Relaxed structures: Fm-3m Pt(111) on P-421c Pd4S(110)

12 cells of Pt(111) on 2 of Pd4S(110), with [10-1] along [001]; the film is strained by +0.6% and +0.5% in the plane and −0.5% along its normal. The learned potential PET-MAD placed the film on the substrate, for up to three pairs of terminations. DFT then relaxed up to 6 Å on each side of the interface, with the rest of the substrate held and the rest of the film rigid, and the same atoms of each slab alone.

The interface (Pd64Pt72S16), relaxed in r2SCAN+rVV10:
152
Lattice="5.5993 0 0 0 14.5257 0 0 0 40.32" pbc="T T F"
Pd 1.875 1.464 6.995
Pd 4.67 2.163 6.995
Pd 1.875 8.727 6.995
Pd 4.67 9.425 6.995
S 0.028 0.013 7.315
S 2.823 3.621 7.318
S 0.028 7.275 7.315
S 2.823 10.884 7.318
Pd 4.616 5.175 7.606
Pd 1.818 5.726 7.611
Pd 4.616 12.438 7.606
Pd 1.818 12.988 7.611
Pd 3.698 0.371 8.818
Pd 0.9 3.263 8.811
Pd 3.698 7.634 8.818
Pd 0.9 10.526 8.811
Pd 0.899 0.399 9.442
Pd 3.705 3.235 9.44
Pd 0.899 7.662 9.442
Pd 3.705 10.498 9.44
Pd 1.94 5.16 10.488
Pd 4.741 5.733 10.488
Pd 1.94 12.422 10.488
Pd 4.741 12.995 10.488
S 2.792 0.013 10.934
S 5.597 3.621 10.93
S 2.792 7.275 10.934
S 5.597 10.884 10.93
Pd 4.706 1.502 11.364
Pd 1.909 2.132 11.364
Pd 4.706 8.764 11.364
Pd 1.909 9.395 11.364
Pd 3.682 4.069 12.435
Pd 0.882 6.826 12.435
Pd 3.682 11.332 12.435
Pd 0.882 14.088 12.435
Pd 0.882 4.069 13.049
Pd 3.682 6.826 13.049
Pd 0.882 11.332 13.049
Pd 3.682 14.088 13.049
Pd 1.918 1.508 14.12
Pd 4.717 2.123 14.12
Pd 1.918 8.771 14.12
Pd 4.717 9.386 14.12
S 0 0 14.558
S 2.8 3.631 14.558
S 0 7.263 14.558
S 2.8 10.894 14.558
Pd 4.717 5.14 14.995
Pd 1.918 5.754 14.995
Pd 4.717 12.403 14.995
Pd 1.918 13.017 14.995
Pd 3.801 0.363 16.13
Pd 0.992 3.257 16.106
Pd 3.819 7.583 16.083
Pd 1.005 10.582 16.09
Pd 0.942 7.888 16.73
Pd 3.724 10.281 16.74
Pd 0.916 0.566 16.812
Pd 3.686 3.057 16.822
Pd 2.626 5.474 17.581
Pd 5.436 5.569 17.557
Pd 2.571 12.596 17.559
Pd 5.361 12.709 17.578
S 5.559 3.368 18.11
S 2.794 7.859 18.084
S 5.576 10.361 18.103
S 2.769 0.269 18.151
Pd 1.387 9.122 19.553
Pd 4.157 9.121 19.571
Pd 5.572 1.821 19.72
Pd 2.774 1.919 19.672
Pd 1.346 4.29 19.724
Pd 4.146 4.288 19.733
Pd 4.188 13.954 19.746
Pd 1.337 13.957 19.755
Pd 5.58 6.757 19.898
Pd 2.81 11.507 19.93
Pd 2.781 6.686 19.979
Pd 0.02 11.55 19.994
Pt 1.371 1.051 22.028
Pt 4.174 1.053 22.026
Pt 2.769 3.435 21.98
Pt 5.572 3.451 22.045
Pt 5.586 8.325 22.042
Pt 1.378 5.85 22.094
Pt 4.19 5.849 22.096
Pt 2.787 8.341 22.059
Pt 1.399 10.7 22.118
Pt 4.186 10.701 22.116
Pt 2.77 13.164 22.078
Pt 5.566 13.186 22.066
Pt 2.776 0.25 24.31
Pt 5.575 0.261 24.324
Pt 1.382 2.66 24.302
Pt 4.175 2.661 24.302
Pt 2.784 5.063 24.318
Pt 5.584 5.069 24.342
Pt 1.384 7.493 24.326
Pt 4.185 7.49 24.33
Pt 2.785 9.918 24.344
Pt 5.582 9.912 24.339
Pt 1.374 12.357 24.341
Pt 4.176 12.357 24.343
Pt 2.78 1.853 26.557
Pt 5.58 1.858 26.572
Pt 1.387 4.266 26.564
Pt 4.179 4.266 26.565
Pt 2.781 6.686 26.574
Pt 5.581 6.69 26.577
Pt 1.381 9.108 26.568
Pt 4.182 9.11 26.57
Pt 2.778 11.532 26.583
Pt 5.579 11.536 26.572
Pt 1.381 13.962 26.567
Pt 4.18 13.962 26.568
Pt 1.382 1.036 28.8
Pt 4.181 1.036 28.8
Pt 2.781 3.458 28.8
Pt 5.581 3.458 28.8
Pt 1.382 5.878 28.8
Pt 4.181 5.878 28.8
Pt 2.781 8.299 28.8
Pt 5.581 8.299 28.8
Pt 1.382 10.72 28.8
Pt 4.181 10.72 28.8
Pt 2.781 13.141 28.8
Pt 5.581 13.141 28.8
Pt 2.782 0.231 31.035
Pt 5.582 0.231 31.035
Pt 1.383 2.652 31.035
Pt 4.182 2.652 31.035
Pt 2.782 5.073 31.035
Pt 5.582 5.073 31.035
Pt 1.383 7.494 31.035
Pt 4.182 7.494 31.035
Pt 2.782 9.915 31.035
Pt 5.582 9.915 31.035
Pt 1.383 12.335 31.035
Pt 4.182 12.335 31.035
Pt 2.784 1.849 33.31
Pt 5.583 1.849 33.31
Pt 1.384 4.27 33.31
Pt 4.184 4.27 33.31
Pt 2.784 6.691 33.31
Pt 5.583 6.691 33.31
Pt 1.384 9.112 33.31
Pt 4.184 9.112 33.31
Pt 2.784 11.533 33.31
Pt 5.583 11.533 33.31
Pt 1.384 13.954 33.31
Pt 4.184 13.954 33.31

The strained slab of Fm-3m Pt(111) alone (Pt72), relaxed in r2SCAN+rVV10:
72
Lattice="5.5993 0 0 0 14.5257 0 0 0 25.6" pbc="T T F"
Pt 1.381 1.061 7.174
Pt 4.181 1.061 7.174
Pt 2.781 3.482 7.174
Pt 5.581 3.482 7.174
Pt 1.381 5.903 7.174
Pt 4.181 5.903 7.174
Pt 2.781 8.324 7.174
Pt 5.581 8.324 7.174
Pt 1.381 10.745 7.174
Pt 4.181 10.745 7.174
Pt 2.781 13.166 7.174
Pt 5.581 13.166 7.174
Pt 2.779 0.252 9.449
Pt 5.578 0.252 9.449
Pt 1.379 2.673 9.449
Pt 4.178 2.673 9.449
Pt 2.779 5.094 9.449
Pt 5.578 5.094 9.449
Pt 1.379 7.515 9.449
Pt 4.178 7.515 9.449
Pt 2.779 9.936 9.449
Pt 5.578 9.936 9.449
Pt 1.379 12.357 9.449
Pt 4.178 12.357 9.449
Pt 2.776 1.867 11.684
Pt 5.575 1.867 11.684
Pt 1.376 4.287 11.684
Pt 4.176 4.287 11.684
Pt 2.776 6.708 11.684
Pt 5.575 6.708 11.684
Pt 1.376 9.129 11.684
Pt 4.176 9.129 11.684
Pt 2.776 11.55 11.684
Pt 5.575 11.55 11.684
Pt 1.376 13.971 11.684
Pt 4.176 13.971 11.684
Pt 1.377 1.061 13.917
Pt 4.176 1.061 13.917
Pt 2.777 3.482 13.917
Pt 5.576 3.482 13.917
Pt 1.377 5.903 13.917
Pt 4.176 5.903 13.917
Pt 2.777 8.324 13.917
Pt 5.576 8.324 13.917
Pt 1.377 10.745 13.917
Pt 4.176 10.745 13.917
Pt 2.777 13.166 13.917
Pt 5.576 13.166 13.917
Pt 2.778 0.255 16.152
Pt 5.577 0.255 16.152
Pt 1.378 2.676 16.152
Pt 4.178 2.676 16.152
Pt 2.778 5.097 16.152
Pt 5.577 5.097 16.152
Pt 1.378 7.518 16.152
Pt 4.178 7.518 16.152
Pt 2.778 9.939 16.152
Pt 5.577 9.939 16.152
Pt 1.378 12.36 16.152
Pt 4.178 12.36 16.152
Pt 2.779 1.874 18.426
Pt 5.579 1.874 18.426
Pt 1.379 4.295 18.426
Pt 4.179 4.295 18.426
Pt 2.779 6.716 18.426
Pt 5.579 6.716 18.426
Pt 1.379 9.137 18.426
Pt 4.179 9.137 18.426
Pt 2.779 11.557 18.426
Pt 5.579 11.557 18.426
Pt 1.379 13.979 18.426
Pt 4.179 13.979 18.426

The interface (Pd64Pt72S16), relaxed in r2SCAN+rVV10:
152
Lattice="5.5993 0 0 0 14.5257 0 0 0 40.32" pbc="T T F"
Pd 3.903 0.835 6.976
Pd 1.112 2.796 6.967
Pd 3.903 8.098 6.976
Pd 1.112 10.058 6.967
Pd 1.028 0.218 7.341
Pd 3.834 3.418 7.329
Pd 1.028 7.481 7.341
Pd 3.834 10.681 7.329
Pd 1.924 5.017 8.314
Pd 4.72 5.873 8.318
Pd 1.924 12.279 8.314
Pd 4.72 13.136 8.318
S 5.597 3.783 8.69
S 2.792 7.109 8.699
S 5.597 11.046 8.69
S 2.792 14.372 8.699
Pd 5.264 1.641 9.329
Pd 2.468 1.995 9.327
Pd 5.264 8.904 9.329
Pd 2.468 9.258 9.327
Pd 3.774 4.197 10.34
Pd 0.98 6.699 10.336
Pd 3.774 11.46 10.34
Pd 0.98 13.962 10.336
Pd 0.968 3.928 10.841
Pd 3.774 6.967 10.844
Pd 0.968 11.191 10.841
Pd 3.774 14.23 10.844
Pd 1.918 1.508 11.977
Pd 4.717 2.123 11.977
Pd 1.918 8.771 11.977
Pd 4.717 9.386 11.977
S 0 0 12.414
S 2.8 3.631 12.414
S 0 7.263 12.414
S 2.8 10.894 12.414
Pd 4.717 5.14 12.852
Pd 1.918 5.754 12.852
Pd 4.717 12.403 12.852
Pd 1.918 13.017 12.852
Pd 3.682 0.437 13.923
Pd 0.882 3.194 13.923
Pd 3.682 7.7 13.923
Pd 0.882 10.457 13.923
Pd 0.882 0.437 14.537
Pd 3.682 3.194 14.537
Pd 0.882 7.7 14.537
Pd 3.682 10.457 14.537
Pd 1.996 5.156 15.559
Pd 4.798 5.74 15.562
Pd 1.877 12.402 15.614
Pd 4.679 13.021 15.61
S 0.043 3.608 16.031
S 2.845 7.279 16.035
S 5.571 10.912 16.012
S 2.771 14.506 16.008
Pd 4.728 1.514 16.51
Pd 1.942 2.067 16.52
Pd 4.746 8.818 16.515
Pd 1.929 9.369 16.512
Pd 3.77 4.034 17.47
Pd 0.971 6.853 17.48
Pd 3.612 11.3 17.537
Pd 0.799 14.107 17.559
Pd 1.056 4.073 18.082
Pd 3.853 6.818 18.089
Pd 0.805 11.305 18.17
Pd 3.58 14.112 18.167
Pd 1.751 1.564 19.422
Pd 4.627 2.174 19.397
Pd 1.845 8.698 19.414
Pd 4.573 9.329 19.4
S 2.835 3.627 19.645
S 2.54 10.888 19.648
S 0.037 7.258 19.661
S 5.324 14.509 19.655
Pd 4.951 4.989 19.874
Pd 2.152 5.891 19.89
Pd 4.478 12.205 19.988
Pd 1.681 13.219 20.026
Pt 4.552 0.55 21.873
Pt 0.135 3.013 21.938
Pt 2.928 3.05 21.91
Pt 0.111 7.796 21.931
Pt 1.724 10.302 21.855
Pt 1.723 0.59 22.049
Pt 2.917 7.828 21.967
Pt 4.501 10.261 22.035
Pt 1.416 5.376 22.279
Pt 4.217 5.45 22.284
Pt 0.307 12.617 22.252
Pt 3.122 12.721 22.257
Pt 4.317 2.179 24.22
Pt 0.3 9.442 24.222
Pt 1.526 2.205 24.267
Pt 3.066 9.454 24.284
Pt 0.091 4.574 24.426
Pt 2.909 4.581 24.444
Pt 1.606 7.056 24.37
Pt 4.4 7.091 24.386
Pt 1.669 11.841 24.416
Pt 4.462 11.847 24.42
Pt 0.2 14.329 24.363
Pt 3.005 14.338 24.379
Pt 0.152 1.391 26.573
Pt 2.96 1.398 26.564
Pt 1.552 3.782 26.61
Pt 4.356 3.776 26.617
Pt 0.199 6.23 26.617
Pt 3.001 6.235 26.628
Pt 1.62 8.663 26.558
Pt 4.428 8.665 26.585
Pt 0.221 11.046 26.608
Pt 3.017 11.056 26.61
Pt 1.578 13.496 26.617
Pt 4.382 13.493 26.613
Pt 1.585 0.569 28.834
Pt 4.385 0.569 28.834
Pt 0.185 2.99 28.834
Pt 2.985 2.99 28.834
Pt 1.585 5.411 28.834
Pt 4.385 5.411 28.834
Pt 0.185 7.832 28.834
Pt 2.985 7.832 28.834
Pt 1.585 10.253 28.834
Pt 4.385 10.253 28.834
Pt 0.185 12.674 28.834
Pt 2.985 12.674 28.834
Pt 1.586 2.184 31.069
Pt 4.386 2.184 31.069
Pt 0.186 4.605 31.069
Pt 2.986 4.605 31.069
Pt 1.586 7.026 31.069
Pt 4.386 7.026 31.069
Pt 0.186 9.447 31.069
Pt 2.986 9.447 31.069
Pt 1.586 11.868 31.069
Pt 4.386 11.868 31.069
Pt 0.186 14.289 31.069
Pt 2.986 14.289 31.069
Pt 0.188 1.382 33.343
Pt 2.987 1.382 33.343
Pt 1.587 3.803 33.343
Pt 4.387 3.803 33.343
Pt 0.188 6.224 33.343
Pt 2.987 6.224 33.343
Pt 1.587 8.645 33.343
Pt 4.387 8.645 33.343
Pt 0.188 11.066 33.343
Pt 2.987 11.066 33.343
Pt 1.587 13.487 33.343
Pt 4.387 13.487 33.343
